Relaxed structures from a DFT study of a regular O atom near the interface of amorphous HfO2 on amorphous InGaZn4O7

They can include metastable forms and reference structures, such as a clean host or a free molecule. Learned potentials proposed many of the starting structures, and made any amorphous part.

A reaction's end (Ga11HHf40In11O157Zn44, charge +1), relaxed in r2SCAN:
264
Lattice="11 0 0 0 11 0 0 0 26.5684" pbc="T T T"
O 4.43 8.662 0.125
O 2.974 6.526 0.639
O 10.986 7.154 0.578
In 1.378 2.612 0.812
O 6.875 8.957 0.777
O 9.708 9.498 0.916
Zn 0.062 10.86 0.988
Zn 7.395 7.059 1.074
O 1.829 10.008 1.105
O 6.127 5.591 1.347
Zn 5.971 1.794 1.401
Zn 2.815 8.41 1.362
Zn 3.324 0.211 1.5
O 1.322 4.551 1.46
In 7.994 10.515 1.598
O 5.226 10.953 1.574
O 10.821 1.604 2.015
Zn 4.39 6.112 1.997
Zn 10.154 7.924 2.195
Zn 5.627 9.004 2.276
O 7.783 1.411 2.4
O 2.607 1.816 2.366
O 5.424 3.211 2.591
O 8.874 4.127 2.67
Zn 6.895 4.401 2.703
Ga 9.274 2.369 2.812
O 8.41 7.235 2.772
O 4.146 7.958 2.889
Zn 1.454 5.197 3.216
O 7.005 9.872 3.52
In 3.712 3.185 3.649
O 3.439 5.451 3.599
H 3.989 9.495 3.649
Zn 0.995 1.796 3.669
O 0.085 6.497 3.667
O 10.24 9.17 3.924
In 9.017 5.695 4.13
O 3.932 10.387 4.082
Zn 5.791 0.202 4.283
O 1.722 3.497 4.382
O 9.964 1.871 4.529
Zn 8.178 8.676 4.465
O 7.07 4.839 4.64
O 2.137 8.342 4.612
Ga 3.522 6.975 4.727
Zn 10.096 10.937 4.731
Ga 0.346 7.934 4.796
O 4.964 1.963 4.961
O 1.25 0.299 5.093
Ga 2.607 10 5.307
Zn 6.295 3.301 5.429
O 8.257 7.176 5.664
O 5.032 7.36 5.697
Zn 1.032 4.659 5.881
O 10.035 4.947 5.861
Zn 9.526 3.062 6.111
Zn 6.498 6.103 6.097
O 8.856 10.354 6.097
O 2.382 6.072 6.235
O 5.984 10.811 6.316
O 0.073 7.92 6.605
Zn 4.659 1.266 6.742
Ga 1.151 1.358 6.65
O 7.727 2.392 6.7
Zn 5.366 8.959 6.733
O 5.305 4.45 6.844
Ga 7.648 0.474 6.922
O 0.457 3.01 6.915
O 3.268 9.437 6.941
In 9.434 6.563 7.337
O 2.829 1.073 7.361
Zn 10.166 9.563 7.397
Zn 3.69 5.264 7.5
Zn 1.945 7.646 7.606
O 0.038 0.323 7.693
O 7.588 5.511 7.947
O 6.32 8.324 8.34
In 6.554 3.63 8.393
O 5.2 1.99 8.473
Ga 2.645 10.452 8.503
O 7.657 0.253 8.734
Zn 0.628 3.886 8.721
O 10.681 5.575 8.725
O 3.45 6.891 8.834
O 9.365 8.378 8.759
O 1.396 9.114 8.842
O 2.593 4.14 8.878
Zn 3.309 2.354 9.209
Ga 0.215 0.928 9.441
Zn 4.618 8.342 9.452
Zn 5.724 0.547 9.638
In 6.729 6.446 9.606
O 4.178 10.239 9.611
O 2.026 0.795 9.818
O 10.662 2.604 9.812
In 7.678 9.339 9.81
O 5.325 4.886 9.998
In 10.913 8.947 10.342
Zn 8.263 1.349 10.423
O 7.357 3.116 10.382
O 10.069 10.892 10.38
In 3.277 5.509 10.454
Ga 10.28 5.914 10.466
O 8.425 6.113 10.869
O 6.05 7.994 10.851
O 4.08 2.091 11.029
O 0.539 7.109 11.068
O 6.897 10.991 11.099
Zn 5.574 3.36 11.358
O 8.931 8.871 11.506
In 3.323 10.988 11.544
Zn 8.413 4.254 11.628
O 10.416 4.551 11.72
Zn 10.771 2.629 11.778
O 1.572 9.805 11.915
O 2.288 4.594 12.077
O 3.711 6.91 12.069
Zn 2.064 7.966 12.166
O 9.076 1.611 12.294
Zn 9.396 10.638 12.259
Zn 2.753 2.668 12.401
Zn 8.305 7.379 12.547
Ga 5.167 7.955 12.581
O 4.717 9.747 12.585
O 1.024 1.826 12.972
Zn 6.379 10.791 12.956
Zn 0.555 5.46 13.068
O 5.143 4.022 13.154
O 6.552 7.03 13.413
O 3.722 0.951 13.459
O 8.18 4.111 13.555
Zn 3.48 5.12 13.619
Zn 1.042 10.877 13.699
O 6.546 1.624 13.79
O 1.4 7.123 13.769
Ga 8.278 2.282 13.876
O 9.567 6.665 13.866
O 10.213 9.979 13.877
Zn 6.482 5.089 13.976
Zn 10.754 8.129 14.331
O 7.177 9.596 14.286
O 2.959 3.216 14.394
O 10.939 4.274 14.631
Zn 4.085 10.272 14.606
Hf 4.813 2.245 14.685
O 4.53 8.213 14.713
O 2.191 9.734 14.874
Hf 1.145 2.702 14.993
O 9.331 1.532 15.186
Hf 9.288 5.264 15.335
O 3.118 5.764 15.44
Hf 2.589 7.721 15.41
Hf 8.757 10.329 15.382
Hf 6.523 7.851 15.525
O 0.995 0.867 15.613
O 7.273 5.898 15.605
O 4.771 0.695 16.023
O 5.119 3.779 16.038
O 8.483 8.346 16.115
O 8.211 3.762 16.229
O 0.658 7.939 16.152
O 7.547 0.471 16.549
O 10.268 9.999 16.629
O 1.853 3.317 16.816
Hf 1.329 10.279 16.868
O 5.393 6.573 17.014
O 5.888 9.11 17.011
Hf 3.403 4.645 17.125
O 9.824 6.023 17.116
Hf 8.75 2.072 17.228
O 2.918 8.776 17.179
Hf 6.617 4.724 17.374
Hf 10.119 8.028 17.468
Hf 5.855 0.078 17.668
O 1.966 0.687 18.1
O 10.269 3.512 18.075
Hf 4.487 7.935 18.182
O 10.173 1.028 18.302
O 7.266 2.876 18.338
O 2.99 6.235 18.334
Hf 0.929 2.297 18.523
O 4.905 4.274 18.502
O 0.369 9.373 18.647
O 7.703 5.834 18.747
O 8.774 8.671 18.924
O 7.508 0.294 19.014
O 4.732 9.887 18.973
O 5.108 1.495 19.216
O 2.332 3.799 19.229
Hf 9.592 5.114 19.179
O 0.279 6.807 19.303
Hf 9.37 10.611 19.58
O 5.638 7.413 19.827
Hf 4.203 3.228 20.087
Hf 1.855 5.674 20.083
Hf 7.224 1.996 20.314
Hf 7.675 7.661 20.267
O 8.662 3.645 20.397
Hf 1.081 8.787 20.389
O 0.647 1.986 20.529
O 2.416 10.305 20.642
Hf 4.378 10.972 20.575
O 10.96 4.665 20.75
O 2.743 7.563 20.658
O 8.996 1.132 20.856
O 9 6.397 20.933
O 5.912 3.419 21.114
O 10.885 10.346 21.062
O 3.359 1.671 21.2
O 3.583 4.989 21.213
O 8.367 9.522 21.303
O 6.188 0.522 21.443
Hf 10.034 2.746 21.567
Hf 4.711 7.366 21.67
Hf 1.61 0.739 21.886
O 4.764 9.428 21.879
O 6.75 7.948 22.143
O 10.969 7.962 22.064
O 1.418 5.913 22.336
Hf 10.235 5.894 22.457
O 7.865 2.533 22.693
O 5.748 5.885 22.68
Hf 6.672 10.005 22.663
O 1.743 3.171 22.918
Hf 9.952 9.878 22.888
O 10.848 1.147 22.977
Hf 6.548 4.067 22.973
Hf 2.937 4.629 23.137
O 1.506 9.739 23.072
O 10.324 3.94 23.221
O 8.299 5.484 23.428
O 3.605 7.357 23.371
Hf 1.573 7.704 23.454
O 4.633 3.483 23.635
O 8.31 10.885 23.582
O 2.433 0.921 23.834
O 8.868 8.273 23.806
Hf 7.14 7.066 24.091
O 5.718 0.608 24.281
Hf 0.517 2.496 24.487
O 0.003 6.742 24.511
O 6.095 8.901 24.48
Hf 7.77 1.529 24.634
O 2.504 5.699 24.836
O 10.749 9.737 24.849
Hf 4.061 1.914 24.869
Zn 9.131 4.18 24.917
O 7.167 3.596 24.983
O 9.534 2.139 25.134
Hf 1.808 10.428 25.101
O 5.635 6.144 25.281
O 2.164 8.411 25.281
Hf 3.952 7.192 25.453
O 2.388 2.96 25.55
Hf 9.86 8.103 25.667
O 10.994 4.137 25.768
O 3.676 0.11 25.917
O 8.243 6.92 25.9
O 0.787 0.967 26.044
Hf 5.624 10.214 26.001
Zn 5.889 4.421 26.281
O 7.287 0.458 26.358
O 5.087 2.635 26.419
Hf 1.116 5.703 26.368

A reaction's end (Ga11HHf40In11O157Zn44, charge +1), relaxed in r2SCAN:
264
Lattice="11 0 0 0 11 0 0 0 26.5684" pbc="T T T"
O 4.393 8.563 0.166
O 10.963 7.089 0.547
O 2.952 6.442 0.649
In 1.435 2.471 0.855
O 6.776 8.944 0.923
O 9.744 9.469 0.862
Zn 7.342 7.076 1.103
Zn 0.233 10.7 1.15
O 6.163 5.532 1.326
Zn 2.836 8.325 1.345
Zn 5.908 1.728 1.419
O 1.283 4.447 1.476
In 8.012 10.476 1.584
O 5.114 10.924 1.555
Zn 4.423 6.029 1.958
O 1.813 9.793 1.952
O 10.844 1.532 2.056
Zn 10.156 7.895 2.156
Zn 3.323 0.026 2.29
O 7.801 1.392 2.339
O 2.611 1.83 2.484
Zn 5.528 9.094 2.5
O 5.431 3.187 2.572
O 8.902 4.115 2.659
Zn 6.924 4.35 2.697
Ga 9.282 2.347 2.783
O 8.425 7.224 2.775
O 4.181 7.801 2.93
Zn 1.497 5.185 3.195
H 2.063 8.976 3.539
O 3.489 5.383 3.591
O 7.013 9.927 3.58
Zn 0.963 1.864 3.721
In 3.751 3.187 3.707
O 0.156 6.545 3.653
O 10.174 9.192 3.891
In 9.067 5.694 4.109
O 3.968 10.636 4.151
Zn 5.804 0.231 4.397
O 1.732 3.538 4.427
Zn 8.176 8.67 4.44
O 9.916 1.921 4.543
O 2.093 8.604 4.471
O 7.121 4.879 4.627
Ga 3.69 6.973 4.635
Zn 10.081 10.968 4.717
Ga 0.308 8.009 4.772
O 5.053 2.083 5.034
O 1.141 0.316 5.059
Ga 2.757 10.28 5.419
Zn 6.386 3.373 5.471
O 8.323 7.197 5.664
O 5.131 7.369 5.695
Zn 1.086 4.732 5.87
O 10.089 4.993 5.863
Zn 9.562 3.114 6.12
Zn 6.588 6.131 6.12
O 2.459 6.193 6.137
O 8.872 10.391 6.116
O 6.004 10.859 6.413
Ga 1.105 1.381 6.608
O 0.133 7.975 6.578
Zn 5.408 8.973 6.732
Zn 4.694 1.364 6.771
O 7.767 2.446 6.769
O 0.518 3.061 6.928
O 5.354 4.512 6.881
O 3.305 9.292 6.922
Ga 7.693 0.518 6.95
O 2.835 0.798 7.009
In 9.485 6.607 7.339
Zn 10.204 9.608 7.387
Zn 3.741 5.373 7.469
Zn 2.019 7.72 7.546
O 10.996 0.398 7.69
O 7.644 5.543 7.965
In 6.579 3.668 8.421
O 6.365 8.346 8.35
Ga 2.701 10.443 8.45
O 5.157 2.042 8.514
Zn 0.664 3.936 8.721
O 10.72 5.622 8.733
O 7.689 0.3 8.765
O 3.478 6.931 8.828
O 9.403 8.422 8.75
O 1.403 9.174 8.806
O 2.632 4.21 8.852
Zn 3.353 2.482 9.312
Ga 0.266 0.985 9.421
Zn 4.658 8.364 9.454
Zn 5.756 0.563 9.612
O 2.116 0.893 9.641
In 6.763 6.476 9.614
O 4.208 10.262 9.591
O 10.723 2.655 9.825
In 7.702 9.366 9.815
O 5.351 4.919 10.025
In 10.941 8.986 10.316
Zn 8.271 1.375 10.448
O 7.373 3.147 10.399
O 10.156 10.944 10.402
In 3.298 5.564 10.456
Ga 10.311 5.957 10.473
O 8.457 6.155 10.876
O 6.075 8.021 10.86
O 6.899 0.016 11.102
O 4.1 2.12 11.087
O 0.568 7.161 11.059
Zn 5.604 3.399 11.391
In 3.381 0.02 11.532
O 8.958 8.914 11.5
Zn 8.436 4.301 11.636
O 10.437 4.593 11.727
Zn 10.776 2.666 11.783
O 1.624 9.868 11.885
O 2.31 4.621 12.071
O 3.719 6.959 12.053
Zn 2.076 8.018 12.171
O 9.086 1.638 12.296
Zn 9.451 10.674 12.259
Zn 2.747 2.692 12.427
Zn 8.324 7.425 12.555
Ga 5.182 7.975 12.59
O 4.741 9.77 12.592
O 1.021 1.847 12.97
Zn 6.406 10.803 12.961
Zn 0.564 5.483 13.089
O 5.144 4.042 13.174
O 6.571 7.042 13.41
O 3.704 0.956 13.472
O 8.183 4.128 13.553
Zn 3.481 5.127 13.628
Zn 1.074 10.895 13.693
O 6.545 1.641 13.789
O 1.41 7.149 13.759
Ga 8.276 2.3 13.879
O 9.571 6.679 13.875
O 10.236 9.991 13.876
Zn 6.488 5.109 13.979
Zn 10.761 8.14 14.341
O 7.19 9.596 14.28
O 2.95 3.223 14.406
O 10.933 4.285 14.633
Zn 4.089 10.274 14.606
Hf 4.808 2.247 14.691
O 4.536 8.213 14.701
O 2.194 9.732 14.873
Hf 1.132 2.706 14.998
O 9.331 1.538 15.181
Hf 9.282 5.274 15.344
O 3.108 5.767 15.436
Hf 2.592 7.726 15.416
Hf 8.766 10.333 15.377
Hf 6.524 7.855 15.531
O 0.994 0.865 15.603
O 7.268 5.903 15.613
O 4.772 0.692 16.018
O 5.103 3.775 16.04
O 8.486 8.348 16.112
O 8.198 3.761 16.219
O 0.658 7.929 16.154
O 7.548 0.462 16.545
O 10.269 9.995 16.626
O 1.829 3.326 16.818
Hf 1.325 10.28 16.871
O 5.376 6.566 17.014
O 5.882 9.101 17.009
Hf 3.387 4.643 17.124
O 9.815 6.021 17.128
Hf 8.736 2.075 17.224
O 2.916 8.779 17.18
Hf 6.6 4.712 17.376
Hf 10.115 8.023 17.473
Hf 5.852 0.066 17.667
O 1.947 0.703 18.087
O 10.243 3.51 18.069
Hf 4.472 7.917 18.193
O 10.149 1.024 18.3
O 7.24 2.852 18.327
O 2.97 6.227 18.324
Hf 0.904 2.304 18.52
O 4.883 4.262 18.503
O 0.354 9.369 18.645
O 7.679 5.8 18.743
O 8.758 8.648 18.924
O 7.485 0.267 19.014
O 4.735 9.871 18.968
O 5.093 1.481 19.215
O 2.306 3.79 19.234
Hf 9.557 5.1 19.194
O 0.267 6.814 19.32
Hf 9.352 10.593 19.562
O 5.627 7.404 19.837
Hf 4.183 3.217 20.089
Hf 1.831 5.659 20.092
Hf 7.193 1.965 20.317
Hf 7.652 7.675 20.302
O 8.633 3.612 20.389
Hf 1.066 8.757 20.387
O 0.61 1.981 20.521
O 2.383 10.303 20.542
O 2.741 7.551 20.625
Hf 4.345 10.954 20.557
O 10.926 4.652 20.755
O 8.965 1.092 20.86
O 8.96 6.381 20.95
O 5.887 3.388 21.125
O 10.863 10.32 21.052
O 3.318 1.655 21.18
O 3.575 4.994 21.195
O 8.33 9.492 21.291
O 6.147 0.496 21.445
Hf 9.99 2.715 21.578
Hf 4.677 7.342 21.669
Hf 1.568 0.698 21.822
O 4.686 9.416 21.889
O 10.937 7.956 22.071
O 6.689 7.96 22.174
O 1.396 5.917 22.32
Hf 10.206 5.863 22.473
O 7.848 2.5 22.697
O 5.732 5.848 22.656
Hf 6.548 10.015 22.734
Hf 9.845 9.836 22.829
O 10.832 1.116 22.954
O 1.722 3.241 22.964
Hf 6.53 4.03 22.991
O 1.667 9.679 22.967
Hf 2.956 4.657 23.139
O 10.292 3.901 23.223
O 3.553 7.255 23.365
O 8.263 5.443 23.452
Hf 1.519 7.684 23.466
O 4.609 3.441 23.649
O 8.252 10.839 23.587
O 2.347 0.981 23.772
O 8.82 8.223 23.782
Hf 7.099 7.039 24.093
O 5.701 0.546 24.253
Hf 0.53 2.445 24.481
O 10.955 6.677 24.488
O 6.003 8.837 24.529
Hf 7.755 1.475 24.672
O 10.789 9.616 24.693
Hf 4.045 1.847 24.868
Zn 9.124 4.105 24.914
O 2.468 5.641 24.868
Hf 1.823 10.402 24.942
O 7.174 3.536 25.001
O 9.548 2.038 25.127
O 5.594 6.063 25.264
O 2.147 8.399 25.302
Hf 3.923 7.126 25.452
O 2.361 2.858 25.599
Hf 9.848 8.064 25.634
O 10.968 4.065 25.754
O 3.629 10.967 25.774
O 8.184 6.973 25.914
O 0.843 0.764 26.126
Hf 5.536 10.149 26.079
Zn 5.892 4.356 26.291
O 7.24 0.382 26.355
O 5.08 2.563 26.394
Hf 1.085 5.603 26.397

A reaction's end (Ga11HHf40In11O157Zn44, charge +1), relaxed in HSE06:
264
Lattice="11 0 0 0 11 0 0 0 26.5684" pbc="T T T"
O 2.967 6.478 0.56
O 10.991 7.15 0.567
In 1.512 2.553 0.807
O 6.777 8.995 0.867
O 9.71 9.518 0.904
Zn 2.693 8.457 0.963
Zn 0.1 10.87 0.991
Zn 7.333 7.127 1.101
Zn 5.901 1.824 1.418
O 1.347 4.509 1.415
O 6.087 5.626 1.371
O 1.813 10.047 1.388
O 5.151 0.016 1.474
In 7.982 10.541 1.539
O 10.866 1.644 1.984
Zn 4.319 6.121 1.992
Zn 3.305 0.061 2.115
Zn 10.165 7.944 2.189
O 7.814 1.449 2.277
O 2.623 1.869 2.446
Zn 5.56 9.261 2.405
O 5.412 3.239 2.631
O 4.084 8.06 2.567
Ga 9.295 2.383 2.745
O 8.865 4.141 2.694
Zn 6.881 4.436 2.723
O 8.43 7.25 2.79
Zn 1.453 5.171 3.168
H 3.516 8.306 3.312
O 7.037 9.958 3.562
Zn 0.981 1.823 3.688
In 3.729 3.192 3.72
O 3.441 5.497 3.657
O 0.115 6.469 3.707
O 10.308 9.145 3.936
O 3.943 10.517 3.99
In 9.031 5.702 4.138
Zn 5.737 0.177 4.42
O 1.728 3.528 4.39
Zn 8.197 8.665 4.419
O 9.967 1.86 4.478
O 2.276 8.231 4.622
O 7.08 4.868 4.661
Zn 10.133 10.925 4.718
Ga 0.429 7.926 4.79
O 4.981 2.037 5.043
O 1.279 0.26 5.09
Ga 3.437 6.72 5.078
Ga 2.742 9.984 5.211
Zn 6.338 3.333 5.479
O 8.287 7.189 5.675
O 5.021 7.333 5.715
Zn 0.97 4.58 5.884
O 10.005 4.913 5.873
Zn 9.528 3.007 6.091
Zn 6.527 6.119 6.128
O 8.879 10.388 6.093
O 2.339 5.929 6.377
O 5.969 10.797 6.397
O 0.128 7.904 6.602
Ga 1.18 1.288 6.654
O 7.738 2.375 6.731
Zn 4.666 1.292 6.793
Ga 7.648 0.457 6.941
O 0.448 2.933 6.923
O 5.327 4.463 6.907
Zn 5.283 8.92 6.858
O 3.268 9.464 6.92
In 9.448 6.544 7.329
O 2.845 1.086 7.407
Zn 10.152 9.542 7.36
O 0.094 0.256 7.718
Zn 3.711 5.178 7.657
Zn 1.896 7.603 7.731
O 7.608 5.514 7.976
In 6.585 3.633 8.426
O 6.247 8.288 8.431
O 5.225 2.007 8.527
Ga 2.67 10.438 8.514
O 7.665 0.218 8.746
Zn 0.614 3.858 8.721
O 10.708 5.579 8.713
O 9.354 8.374 8.738
O 3.438 6.849 8.817
O 1.44 9.104 8.918
O 2.574 4.114 8.986
Zn 3.311 2.327 9.245
Ga 0.244 0.906 9.446
Zn 5.744 0.509 9.63
In 6.737 6.464 9.618
O 4.186 10.225 9.649
Zn 4.553 8.283 9.711
O 2.044 0.784 9.833
O 10.659 2.572 9.809
In 7.67 9.332 9.84
O 5.333 4.92 10.041
In 10.862 8.947 10.299
Zn 8.283 1.344 10.433
O 7.367 3.118 10.395
O 10.082 10.899 10.39
In 3.289 5.539 10.496
Ga 10.296 5.921 10.451
O 8.452 6.096 10.851
O 6.227 8.02 10.935
O 0.521 7.142 11.04
O 6.929 0.008 11.11
O 4.064 2.114 11.072
Zn 5.57 3.362 11.369
O 8.973 8.876 11.499
In 3.341 0.015 11.569
Zn 8.459 4.253 11.615
O 3.745 7.322 11.608
O 10.478 4.556 11.692
Zn 10.765 2.618 11.774
O 1.577 9.909 11.969
Zn 2.023 8.048 12.11
O 2.408 4.709 12.187
O 9.089 1.608 12.317
Zn 9.438 10.632 12.276
Zn 2.76 2.703 12.436
Zn 8.291 7.381 12.513
Ga 5.184 8.018 12.608
O 4.767 9.818 12.617
O 1.035 1.876 12.982
Zn 6.43 10.824 12.973
Zn 0.578 5.477 13.072
O 5.154 4.011 13.192
O 6.547 7.026 13.415
O 3.736 0.98 13.479
O 8.199 4.106 13.535
O 1.456 7.154 13.716
Zn 1.056 10.881 13.718
O 6.569 1.635 13.831
Zn 3.5 4.983 13.822
O 9.575 6.661 13.838
Ga 8.297 2.284 13.896
O 10.216 9.976 13.913
Zn 6.511 5.095 13.956
Zn 10.759 8.113 14.318
O 7.208 9.598 14.304
O 2.944 3.169 14.455
O 10.945 4.282 14.617
O 4.527 8.157 14.626
Zn 4.09 10.285 14.599
Hf 4.826 2.232 14.713
O 2.218 9.744 14.9
Hf 1.102 2.679 15.006
O 9.353 1.552 15.209
Hf 9.278 5.256 15.304
Hf 2.593 7.726 15.385
Hf 8.786 10.3 15.432
O 3.07 5.764 15.519
Hf 6.551 7.854 15.518
O 0.975 0.841 15.613
O 7.273 5.898 15.594
O 4.784 0.689 16.032
O 5.079 3.788 16.062
O 0.661 7.919 16.116
O 8.499 8.33 16.123
O 8.181 3.759 16.203
O 7.57 0.463 16.569
O 10.286 9.963 16.698
O 1.809 3.301 16.818
Hf 1.343 10.254 16.876
O 5.415 6.596 17.002
O 5.877 9.12 16.984
O 9.801 5.998 17.074
O 2.943 8.756 17.148
Hf 8.747 2.093 17.23
Hf 3.359 4.626 17.19
Hf 6.605 4.737 17.358
Hf 10.175 7.97 17.5
Hf 5.863 0.077 17.671
O 1.948 0.678 18.098
O 10.247 3.497 18.051
Hf 4.5 7.942 18.166
O 10.155 1.02 18.308
O 7.259 2.893 18.329
O 2.992 6.249 18.369
Hf 0.905 2.284 18.506
O 4.905 4.301 18.509
O 0.501 9.254 18.645
O 7.704 5.859 18.736
O 8.813 8.666 18.925
O 7.481 0.301 19.032
O 4.734 9.899 18.969
O 5.108 1.513 19.209
O 2.33 3.819 19.178
Hf 9.589 5.111 19.161
O 0.197 6.674 19.193
Hf 9.325 10.624 19.588
O 5.625 7.42 19.823
Hf 4.2 3.256 20.087
Hf 1.816 5.683 20.073
Hf 7.674 7.644 20.234
Hf 7.209 2.026 20.32
O 8.653 3.647 20.386
O 0.62 2.018 20.506
Hf 1.137 8.88 20.452
Hf 4.394 0.012 20.566
O 2.711 7.559 20.683
O 2.433 10.378 20.663
O 10.936 4.662 20.755
O 8.972 1.148 20.859
O 8.985 6.39 20.928
O 10.869 10.382 21.04
O 5.9 3.452 21.112
O 3.361 1.715 21.174
O 3.512 4.939 21.221
O 8.359 9.527 21.281
O 6.177 0.554 21.448
Hf 10.009 2.764 21.565
Hf 4.709 7.395 21.668
O 4.786 9.446 21.845
Hf 1.598 0.83 21.874
O 10.98 7.961 22.043
O 6.758 7.942 22.115
O 1.387 5.901 22.329
Hf 10.203 5.901 22.456
Hf 6.692 9.999 22.621
O 7.829 2.566 22.684
O 5.707 5.907 22.667
O 1.631 3.102 22.854
Hf 9.954 9.893 22.874
O 10.827 1.137 22.98
Hf 6.5 4.091 22.988
O 1.5 9.719 23.026
Hf 2.841 4.543 23.111
O 10.273 3.954 23.217
O 8.263 5.498 23.437
O 3.592 7.444 23.367
Hf 1.548 7.679 23.459
O 8.307 10.896 23.544
O 4.573 3.484 23.617
O 2.458 0.939 23.765
O 8.893 8.271 23.777
Hf 7.155 7.11 24.087
O 5.71 0.676 24.28
O 6.164 8.954 24.432
Hf 0.443 2.498 24.508
O 10.972 6.738 24.5
Hf 7.738 1.517 24.611
O 2.443 5.714 24.754
O 10.743 9.75 24.817
Hf 4.063 1.892 24.871
Zn 9.08 4.176 24.905
O 7.13 3.584 24.983
Hf 1.823 10.455 24.994
O 9.5 2.137 25.144
O 5.663 6.126 25.254
O 2.098 8.418 25.313
Hf 3.961 7.112 25.378
O 2.343 2.99 25.487
O 10.938 4.158 25.739
Hf 9.87 8.125 25.657
O 3.647 0.051 25.789
O 8.212 7.027 25.919
O 0.818 0.954 26.016
Hf 5.573 10.221 25.988
O 7.287 0.413 26.296
Zn 5.882 4.429 26.304
Hf 1.089 5.674 26.337
O 5.021 2.675 26.432
O 4.424 8.622 26.517
